Relaxed surfaces of GeSSe (I212121)

Miller indices refer to the conventional cell with roughly a = 5.7 Å, b = 5.5 Å, c = 9.4 Å. A slab's termination, or an adsorbate's site, needn't be the most stable one. Unless it was free, the lattice is the bulk crystal's, which may come from another functional.

A (112) slab (10 Ge, 10 S and 10 Se atoms), relaxed in r2SCAN+rVV10 with the first 12 atoms held:
30
Lattice="6.1687 0 0 0.1584 8.0387 0 0 0 29.1739" pbc="T T F"
Ge 4.285 2.84 12.283
Ge 1.28 4.849 12.318
Se 5.166 0.792 13.047
S 2.167 2.911 12.996
Se 5.218 4.853 13.079
S 2.128 6.752 13.129
Ge 1.744 6.789 15.332
Ge 4.75 0.76 15.366
S 5.795 6.861 16.045
Se 2.519 0.763 16.127
Se 2.625 4.741 16.095
S 5.598 2.663 16.178
Se 4.829 0.695 7.167
S 6.08 6.819 7.213
Ge 0.612 6.945 9.344
Ge 3.836 0.711 9.369
Se 1.533 0.978 9.789
Se 1.681 4.937 9.967
S 4.602 2.724 10.071
S 4.819 6.991 10.408
Ge 5.203 2.748 18.375
Ge 2.251 4.765 18.417
S 3.111 2.806 19.126
Se 0.183 0.817 19.206
Se 6.176 4.726 19.176
S 2.974 6.617 19.351
Ge 5.34 0.136 21.149
Ge 2.747 6.216 21.663
Se 3.286 0.632 21.969
S 0.448 6.748 22.259

A (100) slab (20 Ge, 20 S and 20 Se atoms), relaxed in r2SCAN+rVV10:
60
Lattice="9.3577 0 0 0 11.1974 0 0 0 28.3266" pbc="T T F"
Se 5.418 2.588 6.503
Se 8.631 8.939 7.022
Ge 7.686 1.774 7.13
S 6.852 5.825 7.106
S 6.829 10.213 7.322
Ge 5.981 4.053 8.229
Ge 7.905 7.185 8.505
S 7.464 2.771 9.241
Se 0.221 5.815 9.449
Se 4.424 5.358 9.467
Ge 6.931 10.267 9.591
Se 9.269 11.021 9.663
S 2.154 2.545 9.896
S 2.585 8.482 9.976
Se 4.908 0.21 10.054
S 6.71 8.126 10.146
Ge 3.374 4.029 11.087
Ge 1.289 7.062 11.155
Ge 0.976 1.217 11.285
Ge 3.593 9.894 11.385
S 2.299 5.495 12.405
Se 4.741 2.757 12.545
S 2.286 0.009 12.645
Se 9.214 2.766 12.638
Se 0.141 8.423 12.72
S 7.123 5.656 12.778
Se 4.609 8.385 12.885
S 6.932 11.123 12.958
Ge 5.854 4.259 13.976
Ge 8.083 1.4 14.163
Ge 8.272 6.998 14.163
Ge 5.854 9.738 14.351
S 6.932 2.874 15.368
Se 4.609 5.612 15.441
S 7.123 8.341 15.549
Se 0.141 5.574 15.607
Se 9.214 0.034 15.688
S 2.286 2.791 15.682
Se 4.741 0.042 15.781
S 2.299 8.502 15.922
Ge 3.593 4.103 16.942
Ge 0.976 1.583 17.042
Ge 1.289 6.935 17.172
Ge 3.374 9.967 17.239
S 6.71 5.871 18.18
Se 4.908 2.589 18.272
S 2.154 0.254 18.43
S 2.585 5.515 18.351
Se 9.269 2.975 18.664
Ge 6.931 3.73 18.736
Se 0.221 8.182 18.878
Se 4.424 8.639 18.86
S 7.464 0.029 19.086
Ge 7.905 6.812 19.821
Ge 5.981 9.944 20.097
S 6.829 3.783 21.005
Ge 7.686 1.025 21.197
S 6.852 8.171 21.221
Se 8.631 5.058 21.305
Se 5.418 0.211 21.824

A (011) slab (12 Ge, 12 S and 12 Se atoms), relaxed in r2SCAN+rVV10:
36
Lattice="5.7706 0 0 0 10.9047 0 0 0 28.3134" pbc="T T F"
S 5.117 6.599 6.971
Se 1.414 9.422 7.993
Se 4.288 4.743 8.111
Ge 0.094 7.629 8.754
S 4.055 0.587 9.181
Ge 3.184 2.626 9.457
S 1.48 6.17 9.767
Ge 2.837 9.751 9.846
Ge 0.038 4.524 9.956
Se 0.996 2.356 10.232
Se 4.327 8.054 10.518
S 1.517 10.021 11.629
S 4.411 4.637 11.742
Se 4.235 1.16 12.881
Se 1.344 6.649 13.056
Ge 2.803 10.278 13.443
Ge 5.679 4.855 13.585
S 1.233 3.148 14.157
S 4.108 8.6 14.157
Ge 5.679 1.441 14.728
Ge 2.803 6.923 14.871
Se 1.344 10.552 15.257
Se 4.235 5.136 15.433
S 4.411 1.659 16.572
S 1.517 7.18 16.685
Se 4.327 9.147 17.795
Se 0.996 3.94 18.081
Ge 0.038 1.772 18.357
S 1.48 0.126 18.546
Ge 2.837 7.45 18.467
Ge 3.184 3.671 18.857
S 4.055 5.709 19.132
Ge 0.094 9.572 19.56
Se 4.288 1.554 20.202
Se 1.414 7.779 20.32
S 5.117 10.602 21.343

A (110) slab (16 Ge, 16 S and 16 Se atoms), relaxed in r2SCAN+rVV10:
48
Lattice="8.0403 0 0 0 9.3577 0 0 0 29.9732" pbc="T T F"
S 2.363 2.616 7.431
Se 0.284 5.506 7.418
S 5.604 7.898 7.526
Ge 6.532 6.233 8.788
Ge 0.936 3.683 8.889
Se 4.828 4.553 8.892
Se 0.942 9.163 8.883
Se 5.181 0.166 8.972
Ge 2.941 1.08 8.966
S 6.953 6.814 10.897
Ge 0.813 7.99 10.92
S 3.037 2.115 10.974
Ge 4.862 3.41 10.954
S 2.718 6.823 11.011
S 6.796 2.276 11.1
Se 0.779 4.52 12.943
Se 0.8 9.213 12.941
Ge 6.802 1.048 12.973
Se 4.833 4.586 12.99
Ge 2.79 5.747 12.975
Se 4.778 9.202 12.966
S 6.854 2.174 14.903
S 2.82 6.892 14.894
Ge 0.726 3.333 14.979
Ge 4.757 8.011 14.994
S 2.663 2.214 15.079
S 6.669 6.853 15.07
Ge 2.693 1.068 16.998
Se 0.705 4.523 17.008
Se 4.683 4.534 17.032
Ge 6.721 5.727 17
Se 4.704 9.199 17.03
Se 0.65 9.265 16.984
S 6.727 6.955 18.873
S 2.765 2.144 18.963
S 2.446 6.794 18.999
Ge 0.621 8.089 19.019
S 6.57 2.135 19.076
Ge 4.67 3.312 19.053
Se 0.302 4.845 21.001
Ge 2.542 5.759 21.007
Se 4.541 4.484 21.09
Ge 4.548 8.362 21.085
Se 0.655 9.232 21.081
Ge 6.991 1.554 21.185
S 7.92 3.22 22.447
S 3.12 7.295 22.543
Se 5.199 0.827 22.555
